Relaxed surfaces of Ir2Ni29O32 (R-3m)

Miller indices refer to the conventional cell with roughly a = 5.9 Å, c = 58.0 Å. A slab's termination, or an adsorbate's site, needn't be the most stable one. Unless it was free, the lattice is the bulk crystal's, which may come from another functional.

A (01-18) slab (4 Ir, 58 Ni and 64 O atoms, net moment 2 μB), relaxed in r2SCAN+U with the first 31 atoms held:
126
Lattice="5.9321 0 0 0.0007 23.7611 0 0 0 20.7592" pbc="T T F"
Ir 5.903 11.959 5.797
O 1.448 1.45 5.932
O 4.41 1.45 5.932
Ni 2.93 2.937 5.932
Ir 5.895 5.888 5.904
O 1.352 10.56 5.933
O 4.527 10.551 5.941
O 1.448 19.31 5.949
O 4.414 19.31 5.949
O 1.448 22.26 5.941
O 4.414 22.261 5.941
Ni 5.899 23.737 5.95
Ni 5.897 2.924 5.976
O 1.474 4.375 5.985
O 4.382 4.377 5.985
Ni 2.931 6.055 5.983
O 1.344 7.336 5.981
O 4.514 7.336 5.981
Ni 5.899 8.895 5.965
Ni 2.941 11.814 5.973
O 1.469 13.436 5.961
O 4.409 13.436 5.971
Ni 2.937 14.906 5.97
Ni 5.904 14.917 5.987
O 1.451 16.364 5.957
O 4.414 16.363 5.956
Ni 2.935 17.842 5.975
Ni 5.901 17.844 5.974
Ni 2.934 20.788 5.964
Ni 5.9 20.788 5.966
Ni 2.933 23.741 5.959
O 5.888 5.901 7.869
Ni 1.422 1.455 8.001
Ni 4.417 1.454 8.003
O 2.921 2.925 8.013
O 5.885 2.943 8.039
O 2.921 5.938 8.03
Ni 1.448 7.448 8.024
Ni 4.393 7.448 8.023
O 5.886 8.93 8.021
Ni 1.442 10.396 7.981
Ni 4.395 10.395 7.981
O 2.919 11.903 8.017
Ni 1.443 13.384 8.04
Ni 4.4 13.387 8.043
O 2.921 14.874 8.028
O 5.889 14.876 8.037
Ni 1.441 16.352 8.034
Ni 4.405 16.352 8.034
O 2.922 17.831 8.032
O 5.888 17.831 8.031
Ni 1.439 19.307 8.023
Ni 4.406 19.307 8.023
O 2.921 20.785 8.025
O 5.887 20.785 8.025
Ni 1.44 22.261 8.014
Ni 4.404 22.26 8.014
O 2.92 23.742 8.024
O 5.886 23.735 8.021
Ni 1.432 4.467 8.056
Ni 4.412 4.466 8.056
O 2.919 8.944 8.118
O 5.881 11.919 8.127
O 1.418 1.427 10.125
O 4.419 1.429 10.127
Ir 2.917 2.92 10.13
Ni 5.883 3.02 10.132
O 1.509 4.368 10.126
O 4.326 4.368 10.127
Ni 2.918 5.956 10.127
O 1.507 7.513 10.128
O 4.328 7.514 10.129
Ni 5.883 8.866 10.13
O 1.419 10.454 10.149
Ni 2.918 11.923 10.143
O 1.438 13.399 10.136
O 4.4 13.399 10.137
Ni 2.918 14.871 10.14
Ni 5.884 14.869 10.141
O 1.436 16.351 10.124
O 4.402 16.351 10.123
Ni 2.918 17.826 10.133
Ni 5.884 17.825 10.132
O 1.437 19.304 10.118
O 4.402 19.304 10.118
Ni 2.918 20.777 10.126
Ni 5.884 20.776 10.127
O 1.433 22.254 10.115
O 4.406 22.254 10.115
Ni 2.918 23.713 10.131
Ni 5.884 23.712 10.128
Ir 2.917 8.964 10.162
O 4.417 10.452 10.153
Ni 5.883 11.924 10.16
Ni 1.405 1.471 12.197
Ni 4.415 1.47 12.2
O 2.912 2.94 12.191
O 5.878 2.956 12.184
Ni 1.362 4.537 12.16
Ni 4.456 4.539 12.161
O 2.91 5.939 12.168
Ni 1.367 7.369 12.168
Ni 4.451 7.367 12.169
O 5.877 8.925 12.189
Ni 1.408 10.41 12.218
Ni 4.41 10.411 12.221
O 2.91 11.91 12.214
O 5.876 11.916 12.231
Ni 1.426 13.382 12.197
Ni 4.387 13.382 12.198
O 2.909 14.874 12.208
O 5.875 14.873 12.208
Ni 1.423 16.345 12.184
Ni 4.389 16.345 12.184
O 2.909 17.829 12.201
O 5.875 17.828 12.2
Ni 1.423 19.304 12.178
Ni 4.39 19.304 12.178
O 2.909 20.783 12.195
O 5.875 20.783 12.197
Ni 1.426 22.262 12.18
Ni 4.388 22.262 12.18
O 2.911 23.743 12.199
O 5.877 23.734 12.197
O 2.911 8.94 12.266
O 5.877 5.942 12.466

A (01-18) slab with H2O added as an adsorbate (2 H, 4 Ir, 58 Ni and 65 O atoms, net moment 2 μB), relaxed in r2SCAN+U with the first 31 atoms held:
129
Lattice="5.9321 0 0 0.0007 23.7611 0 0 0 20.7592" pbc="T T F"
Ir 5.903 11.959 5.797
O 1.448 1.45 5.932
O 4.41 1.45 5.932
Ni 2.93 2.937 5.932
Ir 5.895 5.888 5.904
O 1.352 10.56 5.933
O 4.527 10.551 5.941
O 1.448 19.31 5.949
O 4.414 19.31 5.949
O 1.448 22.26 5.941
O 4.414 22.261 5.941
Ni 5.899 23.737 5.95
Ni 5.897 2.924 5.976
O 1.474 4.375 5.985
O 4.382 4.377 5.985
Ni 2.931 6.055 5.983
O 1.344 7.336 5.981
O 4.514 7.336 5.981
Ni 5.899 8.895 5.965
Ni 2.941 11.814 5.973
O 1.469 13.436 5.961
O 4.409 13.436 5.971
Ni 2.937 14.906 5.97
Ni 5.904 14.917 5.987
O 1.451 16.364 5.957
O 4.414 16.363 5.956
Ni 2.935 17.842 5.975
Ni 5.901 17.844 5.974
Ni 2.934 20.788 5.964
Ni 5.9 20.788 5.966
Ni 2.933 23.741 5.959
O 5.887 5.9 7.869
Ni 1.421 1.454 8
Ni 4.415 1.454 8.002
O 2.919 2.924 8.016
O 5.884 2.942 8.04
O 2.92 5.937 8.035
Ni 1.448 7.448 8.033
Ni 4.394 7.447 8.023
O 5.888 8.927 8.021
Ni 1.444 10.395 7.981
Ni 4.397 10.394 7.981
O 2.921 11.905 8.015
Ni 1.446 13.385 8.039
Ni 4.402 13.388 8.042
O 2.922 14.875 8.028
O 5.89 14.878 8.036
Ni 1.442 16.352 8.033
Ni 4.406 16.352 8.033
O 2.922 17.832 8.032
O 5.888 17.832 8.031
Ni 1.439 19.307 8.023
Ni 4.406 19.307 8.023
O 2.921 20.785 8.025
O 5.887 20.785 8.025
Ni 1.439 22.259 8.013
Ni 4.403 22.259 8.013
O 2.919 23.742 8.024
O 5.885 23.734 8.021
Ni 1.431 4.468 8.055
Ni 4.41 4.467 8.058
O 2.918 8.94 8.117
O 5.885 11.921 8.12
O 1.414 1.424 10.123
O 4.414 1.428 10.127
Ir 2.911 2.918 10.129
Ni 5.877 3.016 10.131
O 1.502 4.368 10.126
O 4.322 4.364 10.131
Ni 2.909 5.961 10.139
O 4.332 7.507 10.131
Ni 5.893 8.863 10.13
O 1.43 10.458 10.147
O 4.423 10.462 10.141
Ni 2.923 11.927 10.14
O 1.441 13.402 10.134
O 4.404 13.403 10.135
Ni 2.92 14.873 10.14
Ni 5.887 14.871 10.14
O 1.438 16.353 10.124
O 4.403 16.353 10.123
Ni 2.919 17.826 10.133
Ni 5.885 17.825 10.132
O 1.436 19.304 10.118
O 4.402 19.305 10.118
Ni 2.917 20.775 10.126
Ni 5.883 20.774 10.127
O 1.431 22.252 10.115
O 4.404 22.253 10.115
Ni 2.915 23.71 10.129
Ni 5.881 23.708 10.125
O 1.514 7.514 10.153
Ir 2.927 8.967 10.16
Ni 5.889 11.927 10.156
Ni 1.356 4.524 12.146
Ni 1.399 1.46 12.194
Ni 4.411 1.458 12.197
O 2.903 2.931 12.192
O 5.874 2.943 12.185
Ni 4.431 4.512 12.17
O 2.916 5.922 12.189
Ni 4.458 7.375 12.158
O 5.869 8.942 12.172
Ni 1.412 10.421 12.217
Ni 4.419 10.421 12.215
O 2.914 11.916 12.212
O 5.883 11.924 12.226
Ni 1.431 13.386 12.196
Ni 4.391 13.385 12.196
O 2.912 14.878 12.208
O 5.878 14.876 12.208
Ni 1.425 16.345 12.185
Ni 4.391 16.345 12.185
O 2.91 17.83 12.202
O 5.876 17.829 12.201
Ni 1.423 19.301 12.179
Ni 4.389 19.301 12.179
O 2.908 20.782 12.196
O 5.874 20.781 12.198
Ni 1.424 22.256 12.18
Ni 4.385 22.255 12.179
O 2.908 23.739 12.199
O 5.873 23.727 12.197
Ni 1.416 7.43 12.263
O 2.93 8.955 12.257
O 5.837 5.897 12.536
H 0.565 6.473 14.017
O 1.21 7.156 14.363
H 1.999 6.667 14.623

A (01-18) slab with H2O added as an adsorbate (2 H, 4 Ir, 58 Ni and 65 O atoms, net moment 2 μB), relaxed in r2SCAN+U with the first 31 atoms held:
129
Lattice="5.9321 0 0 0.0007 23.7611 0 0 0 20.7592" pbc="T T F"
Ir 5.903 11.959 5.797
O 1.448 1.45 5.932
O 4.41 1.45 5.932
Ni 2.93 2.937 5.932
Ir 5.895 5.888 5.904
O 1.352 10.56 5.933
O 4.527 10.551 5.941
O 1.448 19.31 5.949
O 4.414 19.31 5.949
O 1.448 22.26 5.941
O 4.414 22.261 5.941
Ni 5.899 23.737 5.95
Ni 5.897 2.924 5.976
O 1.474 4.375 5.985
O 4.382 4.377 5.985
Ni 2.931 6.055 5.983
O 1.344 7.336 5.981
O 4.514 7.336 5.981
Ni 5.899 8.895 5.965
Ni 2.941 11.814 5.973
O 1.469 13.436 5.961
O 4.409 13.436 5.971
Ni 2.937 14.906 5.97
Ni 5.904 14.917 5.987
O 1.451 16.364 5.957
O 4.414 16.363 5.956
Ni 2.935 17.842 5.975
Ni 5.901 17.844 5.974
Ni 2.934 20.788 5.964
Ni 5.9 20.788 5.966
Ni 2.933 23.741 5.959
O 5.887 5.9 7.868
Ni 1.422 1.454 8.001
Ni 4.417 1.454 8.002
O 2.92 2.925 8.014
O 5.885 2.942 8.039
O 2.921 5.938 8.03
Ni 1.447 7.45 8.024
Ni 4.394 7.45 8.022
O 5.887 8.93 8.025
Ni 1.442 10.395 7.982
Ni 4.396 10.395 7.988
O 2.917 11.904 8.018
Ni 1.442 13.383 8.041
Ni 4.4 13.386 8.043
O 2.921 14.874 8.028
O 5.888 14.877 8.037
Ni 1.441 16.352 8.033
Ni 4.405 16.352 8.033
O 2.922 17.832 8.032
O 5.888 17.832 8.031
Ni 1.439 19.308 8.023
Ni 4.406 19.308 8.023
O 2.921 20.785 8.025
O 5.887 20.785 8.025
Ni 1.44 22.26 8.014
Ni 4.404 22.26 8.013
O 2.92 23.742 8.024
O 5.886 23.734 8.021
Ni 1.432 4.467 8.055
Ni 4.413 4.466 8.055
O 2.922 8.947 8.114
O 5.88 11.918 8.132
O 1.417 1.425 10.125
O 4.419 1.427 10.127
Ir 2.916 2.918 10.13
Ni 5.883 3.017 10.131
O 1.508 4.365 10.125
O 4.326 4.365 10.127
Ni 2.916 5.952 10.123
O 1.502 7.508 10.123
O 4.328 7.514 10.13
Ni 5.878 8.869 10.142
Ni 2.92 11.921 10.143
O 1.436 13.401 10.132
O 4.402 13.401 10.137
Ni 2.918 14.873 10.138
Ni 5.885 14.871 10.139
O 1.436 16.354 10.123
O 4.402 16.354 10.122
Ni 2.918 17.828 10.132
Ni 5.884 17.827 10.131
O 1.437 19.306 10.118
O 4.402 19.306 10.118
Ni 2.918 20.777 10.126
Ni 5.884 20.776 10.127
O 1.433 22.254 10.115
O 4.405 22.254 10.115
Ni 2.918 23.712 10.13
Ni 5.884 23.71 10.127
Ir 2.914 8.959 10.161
O 1.414 10.448 10.154
O 4.415 10.451 10.166
Ni 5.88 11.922 10.17
Ni 1.405 1.467 12.196
Ni 4.415 1.466 12.2
O 2.912 2.936 12.191
O 5.878 2.95 12.185
Ni 1.363 4.529 12.16
Ni 4.456 4.529 12.161
O 2.912 5.927 12.166
Ni 4.45 7.348 12.159
Ni 1.375 7.359 12.164
O 5.897 8.898 12.225
Ni 1.429 10.414 12.208
O 2.898 11.931 12.206
Ni 1.429 13.394 12.191
Ni 4.384 13.392 12.191
O 2.911 14.884 12.207
O 5.873 14.881 12.21
Ni 1.423 16.35 12.183
Ni 4.39 16.351 12.183
O 2.909 17.833 12.201
O 5.875 17.833 12.201
Ni 1.423 19.306 12.178
Ni 4.39 19.305 12.178
O 2.909 20.785 12.196
O 5.875 20.784 12.198
Ni 1.426 22.261 12.18
Ni 4.388 22.261 12.18
O 2.911 23.742 12.2
O 5.877 23.732 12.198
O 2.899 8.917 12.252
Ni 4.392 10.415 12.293
O 5.894 11.935 12.252
O 5.876 5.932 12.474
H 5.295 9.524 14.26
O 4.704 10.285 14.392
H 5.301 11.038 14.491

A (01-18) slab with H2O added as an adsorbate (2 H, 4 Ir, 58 Ni and 65 O atoms, net moment 2 μB), relaxed in r2SCAN+U with the first 31 atoms held:
129
Lattice="5.9321 0 0 0.0007 23.7611 0 0 0 20.7592" pbc="T T F"
Ir 5.903 11.959 5.797
O 1.448 1.45 5.932
O 4.41 1.45 5.932
Ni 2.93 2.937 5.932
Ir 5.895 5.888 5.904
O 1.352 10.56 5.933
O 4.527 10.551 5.941
O 1.448 19.31 5.949
O 4.414 19.31 5.949
O 1.448 22.26 5.941
O 4.414 22.261 5.941
Ni 5.899 23.737 5.95
Ni 5.897 2.924 5.976
O 1.474 4.375 5.985
O 4.382 4.377 5.985
Ni 2.931 6.055 5.983
O 1.344 7.336 5.981
O 4.514 7.336 5.981
Ni 5.899 8.895 5.965
Ni 2.941 11.814 5.973
O 1.469 13.436 5.961
O 4.409 13.436 5.971
Ni 2.937 14.906 5.97
Ni 5.904 14.917 5.987
O 1.451 16.364 5.957
O 4.414 16.363 5.956
Ni 2.935 17.842 5.975
Ni 5.901 17.844 5.974
Ni 2.934 20.788 5.964
Ni 5.9 20.788 5.966
Ni 2.933 23.741 5.959
O 5.888 5.901 7.869
Ni 1.422 1.455 8.001
Ni 4.416 1.455 8.002
O 2.92 2.925 8.013
O 5.885 2.942 8.04
O 2.921 5.936 8.03
Ni 1.448 7.447 8.023
Ni 4.394 7.447 8.022
O 5.887 8.928 8.02
Ni 1.441 10.396 7.981
Ni 4.396 10.395 7.981
O 2.919 11.904 8.018
Ni 1.443 13.384 8.049
Ni 4.401 13.387 8.044
O 2.92 14.874 8.029
O 5.889 14.876 8.044
Ni 1.44 16.351 8.034
Ni 4.406 16.351 8.034
O 2.921 17.831 8.032
O 5.888 17.832 8.031
Ni 1.439 19.308 8.022
Ni 4.405 19.308 8.022
O 2.921 20.786 8.025
O 5.887 20.786 8.025
Ni 1.44 22.261 8.013
Ni 4.403 22.261 8.013
O 2.92 23.743 8.024
O 5.886 23.735 8.021
Ni 1.432 4.467 8.056
Ni 4.413 4.465 8.056
O 2.919 8.943 8.117
O 5.882 11.921 8.131
O 1.416 1.427 10.125
O 4.418 1.43 10.128
Ir 2.917 2.92 10.131
Ni 5.883 3.019 10.132
O 1.508 4.366 10.126
O 4.326 4.366 10.128
Ni 2.918 5.952 10.126
O 1.508 7.508 10.128
O 4.328 7.509 10.128
Ni 5.883 8.861 10.126
O 1.417 10.448 10.146
O 4.417 10.445 10.142
Ni 2.916 11.92 10.141
O 4.405 13.401 10.139
Ni 2.915 14.872 10.139
O 1.43 16.352 10.127
O 4.405 16.354 10.12
Ni 2.918 17.829 10.129
Ni 5.883 17.829 10.131
O 1.436 19.308 10.116
O 4.401 19.308 10.117
Ni 2.917 20.78 10.125
Ni 5.884 20.779 10.126
O 1.432 22.256 10.115
O 4.405 22.256 10.115
Ni 2.917 23.715 10.13
Ni 5.883 23.713 10.127
Ir 2.916 8.958 10.16
Ni 5.885 11.924 10.167
O 1.437 13.398 10.156
Ni 5.887 14.868 10.154
Ni 1.403 1.47 12.196
Ni 4.413 1.47 12.2
O 2.909 2.939 12.192
O 5.878 2.953 12.186
Ni 1.365 4.532 12.162
Ni 4.459 4.537 12.162
O 2.912 5.933 12.17
Ni 1.369 7.364 12.169
Ni 4.454 7.358 12.168
O 5.878 8.916 12.189
Ni 1.407 10.397 12.207
Ni 4.406 10.397 12.211
O 2.924 11.884 12.204
O 5.855 11.898 12.241
Ni 4.364 13.374 12.182
O 2.916 14.891 12.191
Ni 1.428 16.362 12.18
Ni 4.379 16.36 12.181
O 2.906 17.841 12.197
O 5.877 17.84 12.201
Ni 1.421 19.312 12.177
Ni 4.389 19.311 12.177
O 2.909 20.789 12.195
O 5.874 20.789 12.197
Ni 1.425 22.265 12.18
Ni 4.386 22.265 12.18
O 2.909 23.745 12.2
O 5.875 23.735 12.198
O 2.905 8.926 12.266
Ni 1.452 13.368 12.264
O 5.848 14.901 12.264
O 5.88 5.937 12.471
H 0.408 14.264 14.011
O 1.074 13.632 14.354
H 0.571 12.843 14.588

A (01-18) slab with H2O added as an adsorbate (2 H, 4 Ir, 58 Ni and 65 O atoms, net moment 3 μB), relaxed in r2SCAN+U with the first 32 atoms held:
129
Lattice="5.9321 0 0 0.0007 23.7611 0 0 0 20.7592" pbc="T T F"
O 5.877 5.937 5.797
O 2.911 8.936 5.996
Ni 4.411 10.406 6.048
O 5.876 11.909 6.034
Ni 1.403 1.471 6.083
Ni 4.414 1.47 6.08
O 2.912 2.938 6.11
O 5.877 2.956 6.084
Ni 1.363 4.537 6.105
Ni 4.454 4.539 6.104
O 2.91 5.932 6.093
Ni 1.367 7.369 6.095
Ni 4.451 7.366 6.094
O 5.877 8.917 6.079
Ni 1.408 10.406 6.05
O 2.91 11.902 6.058
Ni 1.426 13.375 6.066
Ni 4.387 13.376 6.067
O 2.909 14.869 6.056
O 5.875 14.868 6.058
Ni 1.422 16.34 6.078
Ni 4.39 16.34 6.078
O 2.908 17.827 6.066
O 5.874 17.827 6.066
Ni 1.423 19.302 6.088
Ni 4.389 19.302 6.087
O 2.908 20.786 6.077
O 5.874 20.786 6.073
Ni 1.424 22.263 6.094
Ni 4.387 22.263 6.095
O 5.876 23.739 6.086
O 2.909 23.751 6.077
Ni 5.897 3.027 8.136
O 4.341 4.375 8.149
Ni 2.927 5.953 8.14
O 1.501 7.499 8.146
O 4.33 7.504 8.143
Ir 2.913 8.95 8.108
Ni 5.877 8.862 8.143
O 1.41 10.432 8.121
O 4.411 10.434 8.117
Ni 2.904 11.917 8.13
Ni 5.875 11.919 8.11
O 1.428 13.392 8.127
O 4.389 13.39 8.128
Ni 2.909 14.864 8.126
Ni 5.875 14.862 8.127
O 1.43 16.348 8.137
O 4.396 16.348 8.138
Ni 2.914 17.82 8.131
Ni 5.88 17.82 8.132
O 1.435 19.305 8.145
O 4.401 19.305 8.145
Ni 2.919 20.774 8.14
Ni 5.885 20.773 8.139
Ni 2.926 23.717 8.139
Ni 5.891 23.714 8.146
O 1.428 1.438 8.15
O 4.431 1.438 8.151
Ir 2.929 2.929 8.158
O 1.52 4.375 8.151
O 1.438 22.258 8.154
O 4.409 22.258 8.154
O 5.857 11.904 10.133
O 5.916 2.953 10.237
Ni 1.444 4.49 10.226
Ni 4.482 4.496 10.211
Ni 1.451 7.436 10.225
O 2.913 8.912 10.157
O 2.884 11.893 10.245
Ni 1.416 13.377 10.235
Ni 4.375 13.383 10.234
O 2.9 14.875 10.231
O 5.87 14.875 10.224
Ni 1.427 16.347 10.23
Ni 4.391 16.347 10.23
O 2.914 17.833 10.227
O 5.88 17.833 10.228
Ni 1.437 19.303 10.238
Ni 4.403 19.303 10.238
O 2.924 20.788 10.235
O 5.89 20.788 10.235
Ni 1.449 22.258 10.248
Ni 4.413 22.259 10.248
O 2.936 23.75 10.239
O 5.902 23.741 10.242
Ni 1.447 1.46 10.26
Ni 4.439 1.462 10.262
O 2.961 2.954 10.277
O 2.942 5.946 10.254
Ni 4.43 7.414 10.261
O 5.881 8.896 10.278
Ni 1.413 10.387 10.308
Ni 4.362 10.408 10.277
O 0.012 5.94 10.458
O 1.478 1.444 12.325
O 4.439 1.454 12.33
Ni 0.015 2.905 12.288
Ni 2.967 2.899 12.333
O 1.538 4.374 12.314
O 4.47 4.398 12.31
Ni 3.042 5.893 12.286
Ni 5.685 8.999 12.305
O 1.262 10.501 12.343
O 4.426 10.559 12.314
Ni 2.858 11.821 12.305
O 1.443 13.439 12.304
O 4.35 13.462 12.288
Ni 2.907 14.909 12.3
Ni 5.875 14.912 12.278
O 1.431 16.371 12.306
O 4.398 16.375 12.305
Ni 2.925 17.838 12.284
Ni 5.891 17.838 12.285
O 1.446 19.314 12.31
O 4.412 19.315 12.31
Ni 2.938 20.779 12.293
Ni 5.904 20.779 12.292
O 1.458 22.261 12.317
O 4.425 22.262 12.317
Ni 2.953 23.724 12.297
Ni 5.918 23.723 12.303
O 1.512 7.29 12.436
O 4.558 7.282 12.352
Ir 0.027 5.861 12.534
Ir 5.842 11.979 12.485
H 1.754 7.799 13.225
O 0.166 5.872 14.496
H 5.33 5.452 14.899

A (01-18) slab with H2O added as an adsorbate (2 H, 4 Ir, 58 Ni and 65 O atoms, net moment 2 μB), relaxed in r2SCAN+U with the first 32 atoms held:
129
Lattice="5.9321 0 0 0.0007 23.7611 0 0 0 20.7592" pbc="T T F"
O 5.877 5.937 5.797
O 2.911 8.936 5.996
Ni 4.411 10.406 6.048
O 5.876 11.909 6.034
Ni 1.403 1.471 6.083
Ni 4.414 1.47 6.08
O 2.912 2.938 6.11
O 5.877 2.956 6.084
Ni 1.363 4.537 6.105
Ni 4.454 4.539 6.104
O 2.91 5.932 6.093
Ni 1.367 7.369 6.095
Ni 4.451 7.366 6.094
O 5.877 8.917 6.079
Ni 1.408 10.406 6.05
O 2.91 11.902 6.058
Ni 1.426 13.375 6.066
Ni 4.387 13.376 6.067
O 2.909 14.869 6.056
O 5.875 14.868 6.058
Ni 1.422 16.34 6.078
Ni 4.39 16.34 6.078
O 2.908 17.827 6.066
O 5.874 17.827 6.066
Ni 1.423 19.302 6.088
Ni 4.389 19.302 6.087
O 2.908 20.786 6.077
O 5.874 20.786 6.073
Ni 1.424 22.263 6.094
Ni 4.387 22.263 6.095
O 5.876 23.739 6.086
O 2.909 23.751 6.077
O 1.418 1.43 8.15
O 4.418 1.432 8.148
Ni 5.883 3.029 8.138
O 1.508 4.374 8.147
O 4.325 4.373 8.145
Ni 2.917 5.953 8.145
O 1.505 7.506 8.149
O 4.329 7.507 8.147
Ni 5.883 8.853 8.144
Ir 2.916 8.953 8.112
O 1.418 10.447 8.123
O 4.418 10.445 8.12
Ni 2.917 11.916 8.127
Ni 5.883 11.917 8.108
O 1.437 13.393 8.13
O 4.4 13.393 8.129
Ni 2.917 14.867 8.123
Ni 5.884 14.865 8.124
O 1.436 16.347 8.139
O 4.401 16.346 8.139
Ni 2.918 17.824 8.13
Ni 5.884 17.823 8.131
O 1.436 19.301 8.146
O 4.402 19.301 8.146
Ni 2.918 20.777 8.14
Ni 5.884 20.776 8.139
Ni 2.918 23.717 8.14
Ni 5.884 23.715 8.147
Ir 2.916 2.926 8.155
O 1.433 22.253 8.154
O 4.405 22.253 8.154
O 5.88 11.915 10.143
O 5.885 2.941 10.227
Ni 1.42 4.477 10.225
Ni 4.423 4.475 10.222
O 2.918 8.93 10.158
Ni 1.443 13.384 10.227
Ni 4.4 13.387 10.222
O 2.92 14.873 10.237
O 5.888 14.876 10.227
Ni 1.441 16.353 10.228
Ni 4.405 16.353 10.228
O 2.922 17.83 10.229
O 5.887 17.829 10.229
Ni 1.439 19.308 10.238
Ni 4.406 19.308 10.238
O 2.921 20.783 10.236
O 5.887 20.782 10.236
Ni 1.44 22.261 10.249
Ni 4.404 22.261 10.25
O 2.92 23.74 10.239
O 5.886 23.733 10.242
Ni 1.423 1.458 10.265
Ni 4.416 1.458 10.264
O 2.92 2.93 10.266
O 2.917 5.951 10.251
Ni 1.434 7.428 10.274
Ni 4.407 7.428 10.275
O 5.888 8.919 10.263
Ni 1.444 10.391 10.29
Ni 4.393 10.389 10.289
O 2.917 11.902 10.253
O 5.885 5.895 10.453
O 1.448 1.446 12.329
O 4.412 1.447 12.329
Ni 2.932 2.928 12.328
Ni 5.899 2.927 12.281
O 1.484 4.372 12.293
O 4.377 4.375 12.289
Ni 2.939 6.022 12.282
Ni 5.899 8.918 12.303
O 1.348 10.574 12.343
O 4.53 10.565 12.331
Ni 2.942 11.83 12.297
O 1.467 13.447 12.312
O 4.408 13.447 12.297
Ni 2.937 14.919 12.295
Ni 5.904 14.933 12.274
O 1.451 16.372 12.308
O 4.414 16.371 12.307
Ni 2.935 17.85 12.284
Ni 5.901 17.851 12.284
O 1.449 19.313 12.312
O 4.414 19.313 12.312
Ni 2.934 20.79 12.294
Ni 5.9 20.79 12.293
O 1.448 22.259 12.32
O 4.414 22.259 12.32
Ni 2.934 23.738 12.298
Ni 5.9 23.737 12.305
O 1.349 7.342 12.382
O 4.517 7.342 12.367
Ir 5.9 5.892 12.463
Ir 5.903 11.978 12.468
H 0.781 6.931 14.52
O 0.049 6.291 14.592
H 5.188 6.844 14.679

A (01-18) slab with NH3 added as an adsorbate (3 H, 4 Ir, 1 N, 58 Ni and 64 O atoms, net moment 2 μB), relaxed in r2SCAN+U with the first 32 atoms held:
130
Lattice="5.9321 0 0 0.0007 23.7611 0 0 0 20.7592" pbc="T T F"
O 5.877 5.937 5.797
O 2.911 8.936 5.996
Ni 4.411 10.406 6.048
O 5.876 11.909 6.034
Ni 1.403 1.471 6.083
Ni 4.414 1.47 6.08
O 2.912 2.938 6.11
O 5.877 2.956 6.084
Ni 1.363 4.537 6.105
Ni 4.454 4.539 6.104
O 2.91 5.932 6.093
Ni 1.367 7.369 6.095
Ni 4.451 7.366 6.094
O 5.877 8.917 6.079
Ni 1.408 10.406 6.05
O 2.91 11.902 6.058
Ni 1.426 13.375 6.066
Ni 4.387 13.376 6.067
O 2.909 14.869 6.056
O 5.875 14.868 6.058
Ni 1.422 16.34 6.078
Ni 4.39 16.34 6.078
O 2.908 17.827 6.066
O 5.874 17.827 6.066
Ni 1.423 19.302 6.088
Ni 4.389 19.302 6.087
O 2.908 20.786 6.077
O 5.874 20.786 6.073
Ni 1.424 22.263 6.094
Ni 4.387 22.263 6.095
O 5.876 23.739 6.086
O 2.909 23.751 6.077
O 1.417 1.428 8.15
O 4.417 1.429 8.148
Ni 5.882 3.025 8.137
O 1.506 4.37 8.15
O 4.327 4.369 8.148
Ni 2.917 5.955 8.145
O 1.505 7.508 8.15
O 4.329 7.509 8.149
Ir 2.917 8.957 8.113
O 1.416 10.447 8.126
O 4.421 10.446 8.122
Ni 2.917 11.916 8.128
Ni 5.884 11.917 8.111
O 1.436 13.396 8.129
O 4.402 13.396 8.127
Ni 2.918 14.868 8.122
Ni 5.884 14.867 8.122
O 1.437 16.35 8.137
O 4.401 16.349 8.137
Ni 2.918 17.824 8.129
Ni 5.884 17.824 8.129
O 1.436 19.303 8.145
O 4.401 19.303 8.145
Ni 2.917 20.775 8.139
Ni 5.883 20.774 8.138
Ni 2.917 23.714 8.139
Ni 5.883 23.712 8.145
Ir 2.916 2.922 8.154
Ni 5.883 8.856 8.156
O 1.432 22.252 8.153
O 4.404 22.252 8.153
O 5.884 2.936 10.226
Ni 1.428 4.461 10.226
Ni 4.414 4.46 10.226
O 2.92 5.924 10.238
O 2.919 8.936 10.158
O 2.919 11.917 10.241
O 5.881 11.924 10.151
Ni 1.443 13.393 10.223
Ni 4.401 13.396 10.218
O 2.92 14.883 10.232
O 5.889 14.886 10.221
Ni 1.441 16.358 10.225
Ni 4.405 16.358 10.225
O 2.921 17.835 10.227
O 5.887 17.834 10.227
Ni 1.439 19.308 10.236
Ni 4.405 19.308 10.236
O 2.92 20.782 10.235
O 5.886 20.782 10.235
Ni 1.439 22.256 10.247
Ni 4.403 22.256 10.247
O 2.919 23.734 10.237
O 5.885 23.727 10.24
Ni 1.421 1.448 10.263
Ni 4.415 1.448 10.261
O 2.919 2.919 10.265
Ni 1.442 7.44 10.278
Ni 4.396 7.44 10.28
O 5.888 8.92 10.295
Ni 1.441 10.391 10.304
Ni 4.396 10.39 10.303
O 5.887 5.887 10.466
O 1.447 1.428 12.329
O 4.408 1.429 12.329
Ni 2.928 2.906 12.327
Ni 5.896 2.899 12.28
O 1.473 4.337 12.301
O 4.377 4.338 12.301
Ni 2.927 6.007 12.281
O 1.364 7.281 12.323
O 4.487 7.282 12.324
O 1.379 10.624 12.34
O 4.506 10.613 12.329
Ni 2.945 11.874 12.282
O 1.461 13.477 12.311
O 4.414 13.473 12.294
Ni 2.937 14.932 12.291
Ni 5.904 14.946 12.27
O 1.452 16.385 12.307
O 4.413 16.383 12.306
Ni 2.935 17.854 12.282
Ni 5.901 17.855 12.282
O 1.448 19.316 12.312
O 4.414 19.315 12.312
Ni 2.933 20.786 12.293
Ni 5.9 20.786 12.292
O 1.447 22.253 12.32
O 4.413 22.252 12.32
Ni 2.932 23.725 12.297
Ni 5.898 23.723 12.304
Ir 5.891 5.853 12.435
Ni 5.889 8.881 12.407
Ir 5.907 11.989 12.465
N 5.862 8.955 14.443
H 0.047 9.914 14.749
H 0.679 8.393 14.829
H 4.971 8.607 14.775
